Relaxed surfaces of MgO (Fm-3m)

Miller indices refer to the conventional cell with roughly a = 4.2 Å. A slab's termination, or an adsorbate's site, needn't be the most stable one. Unless it was free, the lattice is the bulk crystal's, which may come from another functional.

A (100) slab (4 Mg and 4 O atoms), relaxed in r2SCAN:
8
Lattice="2.9729 0 0 0 2.9729 0 0 0 20.6264" pbc="T T F"
O 1.486 1.486 7.138
Mg 0 0 7.182
O 0 0 9.266
Mg 1.486 1.486 9.258
Mg 0 0 11.369
O 1.486 1.486 11.361
Mg 1.486 1.486 13.445
O 0 0 13.489

A (100) slab with F added as an adsorbate (1 F, 16 Mg and 16 O atoms, net moment 1 μB), relaxed in r2SCAN with the first 16 atoms held:
33
Lattice="5.9457 0 0 0 5.9457 0 0 0 20.6264" pbc="T T F"
Mg 0 0 5.932
Mg 2.973 0 5.932
O 1.486 1.486 5.888
O 4.459 1.486 5.888
Mg 0 2.973 5.932
Mg 2.973 2.973 5.932
O 1.486 4.459 5.888
O 4.459 4.459 5.888
O 0 0 8.016
O 2.973 0 8.016
Mg 1.486 1.486 8.008
Mg 4.459 1.486 8.008
O 0 2.973 8.016
O 2.973 2.973 8.016
Mg 1.486 4.459 8.008
Mg 4.459 4.459 8.008
Mg 0.015 0.014 10.054
Mg 2.966 0.003 10.144
O 1.479 1.479 10.121
O 4.46 1.482 10.116
Mg 0.004 2.965 10.143
Mg 2.954 2.955 10.126
O 1.482 4.46 10.116
O 4.467 4.466 10.12
O 5.855 5.858 12.143
Mg 4.436 1.49 12.231
O 2.958 2.96 12.246
O 5.919 2.974 12.219
Mg 1.487 4.438 12.235
Mg 4.394 4.393 12.219
O 2.976 5.919 12.215
Mg 1.507 1.508 12.362
F 0.72 0.678 13.931

A (100) slab with F added as an adsorbate (1 F, 16 Mg and 16 O atoms, net moment 1 μB), relaxed in r2SCAN with the first 16 atoms held:
33
Lattice="5.9457 0 0 0 5.9457 0 0 0 20.6264" pbc="T T F"
Mg 0 0 5.932
Mg 2.973 0 5.932
O 1.486 1.486 5.888
O 4.459 1.486 5.888
Mg 0 2.973 5.932
Mg 2.973 2.973 5.932
O 1.486 4.459 5.888
O 4.459 4.459 5.888
O 0 0 8.016
O 2.973 0 8.016
Mg 1.486 1.486 8.008
Mg 4.459 1.486 8.008
O 0 2.973 8.016
O 2.973 2.973 8.016
Mg 1.486 4.459 8.008
Mg 4.459 4.459 8.008
Mg 2.952 0 10.048
Mg 0.008 0 10.131
O 1.497 1.483 10.127
O 4.454 1.493 10.111
Mg 0.035 2.973 10.131
O 1.497 4.463 10.127
O 4.454 4.453 10.111
Mg 2.96 2.973 10.154
O 3.143 0.001 12.11
O 5.904 0.001 12.157
Mg 4.527 1.531 12.2
Mg 4.527 4.416 12.199
O 0.033 2.973 12.267
O 3.001 2.974 12.275
Mg 1.482 1.466 12.352
Mg 1.482 4.48 12.352
F 1.933 0 13.809
